Relaxed structures: Fm-3m Al(111) on P-421c Pd4Se(110)

12 cells of Al(111) on 2 of Pd4Se(110), with [10-1] along [001]; the film is strained by +1.7% and +0.9% in the plane and −0.9% along its normal. The learned potential PET-MAD placed the film on the substrate, for up to three pairs of terminations. DFT then relaxed up to 6 Å on each side of the interface, with the rest of the substrate held and the rest of the film rigid, and the same atoms of each slab alone.

The interface (Al72Pd64Se16), relaxed in r2SCAN+rVV10:
152
Lattice="5.6772 0 0 0 14.8635 0 0 0 40.32" pbc="T T F"
Pd 2.008 1.435 6.932
Pd 4.843 2.279 6.931
Pd 2.008 8.867 6.932
Pd 4.843 9.711 6.931
Se 2.865 3.752 7.066
Se 0.03 7.4 7.059
Se 2.865 11.184 7.066
Se 0.03 14.832 7.059
Pd 4.786 5.223 7.725
Pd 1.951 5.933 7.726
Pd 4.786 12.655 7.725
Pd 1.951 13.364 7.726
Pd 3.823 0.418 8.701
Pd 0.981 3.301 8.699
Pd 3.823 7.85 8.701
Pd 0.981 10.733 8.699
Pd 0.903 0.475 9.398
Pd 3.744 3.244 9.398
Pd 0.903 7.907 9.398
Pd 3.744 10.675 9.398
Pd 1.975 5.209 10.434
Pd 4.813 5.937 10.436
Pd 1.975 12.641 10.434
Pd 4.813 13.369 10.436
Se 2.826 0.016 10.902
Se 5.668 3.7 10.902
Se 2.826 7.448 10.902
Se 5.668 11.131 10.902
Pd 4.795 1.47 11.41
Pd 1.958 2.245 11.413
Pd 4.795 8.902 11.41
Pd 1.958 9.677 11.413
Pd 3.719 4.236 12.378
Pd 0.88 6.912 12.378
Pd 3.719 11.668 12.378
Pd 0.88 14.343 12.378
Pd 0.88 4.236 13.146
Pd 3.719 6.912 13.146
Pd 0.88 11.668 13.146
Pd 3.719 14.343 13.146
Pd 1.958 1.474 14.1
Pd 4.797 2.242 14.1
Pd 1.958 8.905 14.1
Pd 4.797 9.674 14.1
Se 0 0 14.62
Se 2.839 3.716 14.62
Se 0 7.432 14.62
Se 2.839 11.148 14.62
Pd 4.797 5.19 15.14
Pd 1.958 5.958 15.14
Pd 4.797 12.621 15.14
Pd 1.958 13.39 15.14
Pd 3.648 0.692 16.023
Pd 0.82 3.027 16.015
Pd 3.726 7.982 16.009
Pd 0.882 10.602 16.014
Pd 0.112 0.503 17.586
Pd 2.979 3.233 17.569
Se 1.991 7.457 17.635
Pd 0.897 5.287 17.666
Se 4.84 11.111 17.659
Pd 1.066 12.728 17.746
Pd 3.739 13.272 17.663
Pd 3.916 5.883 17.759
Pd 5.545 8.704 17.896
Pd 2.709 9.866 17.883
Se 2.46 0.51 18.082
Se 5.315 3.179 18.078
Pd 4.006 4.341 20.133
Pd 5.417 6.811 20.072
Pd 2.562 6.856 20.102
Pd 2.579 11.793 20.071
Pd 5.407 11.752 20.106
Pd 1.171 14.256 20.139
Pd 5.463 1.849 20.223
Pd 2.624 1.889 20.218
Pd 1.199 4.34 20.194
Pd 1.195 9.323 20.215
Pd 4.029 9.275 20.214
Pd 4.039 14.266 20.185
Al 1.169 6.016 22.024
Al 4.014 6.007 22.002
Al 1.17 10.977 22.033
Al 3.996 10.966 22.027
Al 2.592 13.42 22.027
Al 5.439 13.413 22.049
Al 1.194 1.027 22.093
Al 4.029 1.036 22.102
Al 2.603 3.533 22.092
Al 5.432 3.535 22.074
Al 5.448 8.448 22.061
Al 2.601 8.456 22.072
Al 2.596 0.194 24.33
Al 5.434 0.188 24.335
Al 1.174 2.688 24.337
Al 4.017 2.686 24.338
Al 2.591 5.164 24.321
Al 5.427 5.167 24.318
Al 1.169 7.632 24.322
Al 4.013 7.626 24.322
Al 2.593 10.115 24.319
Al 5.429 10.111 24.314
Al 1.176 12.585 24.314
Al 4.008 12.587 24.315
Al 2.592 1.842 26.617
Al 5.43 1.842 26.617
Al 1.172 4.319 26.617
Al 4.011 4.319 26.617
Al 2.592 6.796 26.617
Al 5.43 6.796 26.617
Al 1.172 9.273 26.617
Al 4.011 9.273 26.617
Al 2.592 11.751 26.617
Al 5.43 11.751 26.617
Al 1.172 14.228 26.617
Al 4.011 14.228 26.617
Al 1.172 1.016 28.894
Al 4.011 1.016 28.894
Al 2.592 3.493 28.894
Al 5.43 3.493 28.894
Al 1.172 5.971 28.894
Al 4.011 5.971 28.894
Al 2.592 8.448 28.894
Al 5.43 8.448 28.894
Al 1.172 10.925 28.894
Al 4.011 10.925 28.894
Al 2.592 13.402 28.894
Al 5.43 13.402 28.894
Al 2.593 0.182 31.167
Al 5.431 0.182 31.167
Al 1.173 2.659 31.167
Al 4.012 2.659 31.167
Al 2.593 5.137 31.167
Al 5.431 5.137 31.167
Al 1.173 7.614 31.167
Al 4.012 7.614 31.167
Al 2.593 10.091 31.167
Al 5.431 10.091 31.167
Al 1.173 12.568 31.167
Al 4.012 12.568 31.167
Al 2.589 1.827 33.467
Al 5.428 1.827 33.467
Al 1.17 4.304 33.467
Al 4.009 4.304 33.467
Al 2.589 6.781 33.467
Al 5.428 6.781 33.467
Al 1.17 9.258 33.467
Al 4.009 9.258 33.467
Al 2.589 11.736 33.467
Al 5.428 11.736 33.467
Al 1.17 14.213 33.467
Al 4.009 14.213 33.467

The strained slab of Fm-3m Al(111) alone (Al72), relaxed in r2SCAN+rVV10:
72
Lattice="5.6772 0 0 0 14.8635 0 0 0 25.6" pbc="T T F"
Al 1.146 1.04 7.052
Al 3.985 1.04 7.052
Al 2.565 3.517 7.052
Al 5.404 3.517 7.052
Al 1.146 5.995 7.052
Al 3.985 5.995 7.052
Al 2.565 8.472 7.052
Al 5.404 8.472 7.052
Al 1.146 10.949 7.052
Al 3.985 10.949 7.052
Al 2.565 13.426 7.052
Al 5.404 13.426 7.052
Al 2.564 0.216 9.364
Al 5.403 0.216 9.364
Al 1.145 2.693 9.364
Al 3.984 2.693 9.364
Al 2.564 5.17 9.364
Al 5.403 5.17 9.364
Al 1.145 7.647 9.364
Al 3.984 7.647 9.364
Al 2.564 10.125 9.364
Al 5.403 10.125 9.364
Al 1.145 12.602 9.364
Al 3.984 12.602 9.364
Al 2.564 1.867 11.662
Al 5.403 1.867 11.662
Al 1.145 4.345 11.662
Al 3.983 4.345 11.662
Al 2.564 6.822 11.662
Al 5.403 6.822 11.662
Al 1.145 9.299 11.662
Al 3.983 9.299 11.662
Al 2.564 11.776 11.662
Al 5.403 11.776 11.662
Al 1.145 14.254 11.662
Al 3.983 14.254 11.662
Al 1.145 1.042 13.939
Al 3.983 1.042 13.939
Al 2.564 3.519 13.939
Al 5.403 3.519 13.939
Al 1.145 5.996 13.939
Al 3.983 5.996 13.939
Al 2.564 8.473 13.939
Al 5.403 8.473 13.939
Al 1.145 10.951 13.939
Al 3.983 10.951 13.939
Al 2.564 13.428 13.939
Al 5.403 13.428 13.939
Al 2.565 0.208 16.212
Al 5.404 0.208 16.212
Al 1.146 2.685 16.212
Al 3.985 2.685 16.212
Al 2.565 5.162 16.212
Al 5.404 5.162 16.212
Al 1.146 7.639 16.212
Al 3.985 7.639 16.212
Al 2.565 10.117 16.212
Al 5.404 10.117 16.212
Al 1.146 12.594 16.212
Al 3.985 12.594 16.212
Al 2.562 1.852 18.512
Al 5.4 1.852 18.512
Al 1.143 4.33 18.512
Al 3.981 4.33 18.512
Al 2.562 6.807 18.512
Al 5.4 6.807 18.512
Al 1.143 9.284 18.512
Al 3.981 9.284 18.512
Al 2.562 11.761 18.512
Al 5.4 11.761 18.512
Al 1.143 14.238 18.512
Al 3.981 14.238 18.512

The interface (Al72Pd64Se16), relaxed in r2SCAN+rVV10:
152
Lattice="5.6772 0 0 0 14.8635 0 0 0 40.32" pbc="T T F"
Pd 1.356 0.383 6.782
Pd 4.197 3.342 6.783
Pd 1.356 7.814 6.782
Pd 4.197 10.774 6.783
Se 3.842 0.204 7.286
Se 1.004 3.515 7.293
Se 3.842 7.636 7.286
Se 1.004 10.947 7.293
Pd 2.533 5.466 7.512
Pd 5.37 5.689 7.517
Pd 2.533 12.898 7.512
Pd 5.37 13.121 7.517
Pd 5.481 1.711 8.559
Pd 2.644 2.008 8.559
Pd 5.481 9.143 8.559
Pd 2.644 9.44 8.559
Pd 3.991 4.268 9.442
Pd 1.156 6.882 9.443
Pd 3.991 11.7 9.442
Pd 1.156 14.314 9.443
Pd 1.04 4.081 9.821
Pd 3.883 7.066 9.822
Pd 1.04 11.513 9.821
Pd 3.883 14.498 9.822
Pd 1.961 1.468 11.102
Pd 4.8 2.248 11.101
Pd 1.961 8.9 11.102
Pd 4.8 9.68 11.101
Se 0 0 11.512
Se 2.839 3.716 11.512
Se 0 7.432 11.512
Se 2.839 11.148 11.512
Pd 4.797 5.19 12.032
Pd 1.958 5.958 12.032
Pd 4.797 12.621 12.032
Pd 1.958 13.39 12.032
Pd 3.719 0.52 12.986
Pd 0.88 3.196 12.986
Pd 3.719 7.952 12.986
Pd 0.88 10.628 12.986
Pd 0.88 0.52 13.754
Pd 3.719 3.196 13.754
Pd 0.88 7.952 13.754
Pd 3.719 10.628 13.754
Pd 1.958 5.19 14.708
Pd 4.797 5.958 14.708
Pd 1.958 12.621 14.708
Pd 4.797 13.39 14.708
Se 0.01 3.724 15.223
Se 2.877 7.444 15.223
Se 0.007 11.143 15.217
Se 2.836 14.853 15.22
Pd 4.771 1.438 15.648
Pd 1.933 2.261 15.762
Pd 1.936 9.682 15.753
Pd 4.765 8.926 15.856
Pd 3.696 4.309 16.637
Pd 0.92 6.947 16.638
Pd 0.847 14.352 16.634
Pd 3.739 11.631 16.675
Pd 0.798 11.727 17.542
Pd 0.699 4.315 17.604
Pd 3.617 6.933 17.631
Pd 3.501 14.255 17.607
Pd 4.554 2.17 18.196
Pd 1.752 1.566 18.429
Pd 1.725 9.128 18.426
Pd 4.583 9.572 18.636
Se 2.774 3.788 18.768
Se 0.051 7.284 18.831
Se 5.575 14.856 18.758
Se 2.855 11.402 18.893
Pd 4.332 5.229 20.222
Pd 1.474 5.517 20.256
Pd 4.427 13.1 20.328
Pd 1.621 13.667 20.276
Pd 3.483 0.946 20.441
Pd 0.289 2.905 20.381
Pd 3.079 7.829 20.371
Pd 0.708 10.922 20.388
Al 5.126 9.043 21.106
Al 2.411 9.599 21.909
Al 1.751 1.911 22.036
Al 2.911 4.5 22.128
Al 0.092 14.451 22.076
Al 4.547 2.136 22.228
Al 0.152 4.555 22.18
Al 4.333 6.836 22.234
Al 1.425 7.103 22.166
Al 4.522 11.522 22.162
Al 3.072 14.274 22.241
Al 1.606 12.084 22.282
Al 4.44 8.686 24.33
Al 0.214 1.177 24.41
Al 3.037 1.183 24.45
Al 1.596 3.642 24.409
Al 4.428 3.687 24.448
Al 2.962 6.16 24.434
Al 1.588 8.672 24.414
Al 3.003 11.093 24.413
Al 4.469 13.557 24.439
Al 0.157 6.161 24.454
Al 0.179 11.11 24.467
Al 1.596 13.601 24.485
Al 1.585 0.37 26.721
Al 4.424 0.37 26.721
Al 0.166 2.848 26.721
Al 3.005 2.848 26.721
Al 1.585 5.325 26.721
Al 4.424 5.325 26.721
Al 0.166 7.802 26.721
Al 3.005 7.802 26.721
Al 1.585 10.279 26.721
Al 4.424 10.279 26.721
Al 0.166 12.757 26.721
Al 3.005 12.757 26.721
Al 1.585 2.022 28.999
Al 4.424 2.022 28.999
Al 0.166 4.499 28.999
Al 3.005 4.499 28.999
Al 1.585 6.976 28.999
Al 4.424 6.976 28.999
Al 0.166 9.454 28.999
Al 3.005 9.454 28.999
Al 1.585 11.931 28.999
Al 4.424 11.931 28.999
Al 0.166 14.408 28.999
Al 3.005 14.408 28.999
Al 0.167 1.188 31.272
Al 3.006 1.188 31.272
Al 1.587 3.665 31.272
Al 4.425 3.665 31.272
Al 0.167 6.143 31.272
Al 3.006 6.143 31.272
Al 1.587 8.62 31.272
Al 4.425 8.62 31.272
Al 0.167 11.097 31.272
Al 3.006 11.097 31.272
Al 1.587 13.574 31.272
Al 4.425 13.574 31.272
Al 1.583 0.355 33.572
Al 4.422 0.355 33.572
Al 0.164 2.833 33.572
Al 3.002 2.833 33.572
Al 1.583 5.31 33.572
Al 4.422 5.31 33.572
Al 0.164 7.787 33.572
Al 3.002 7.787 33.572
Al 1.583 10.264 33.572
Al 4.422 10.264 33.572
Al 0.164 12.741 33.572
Al 3.002 12.741 33.572
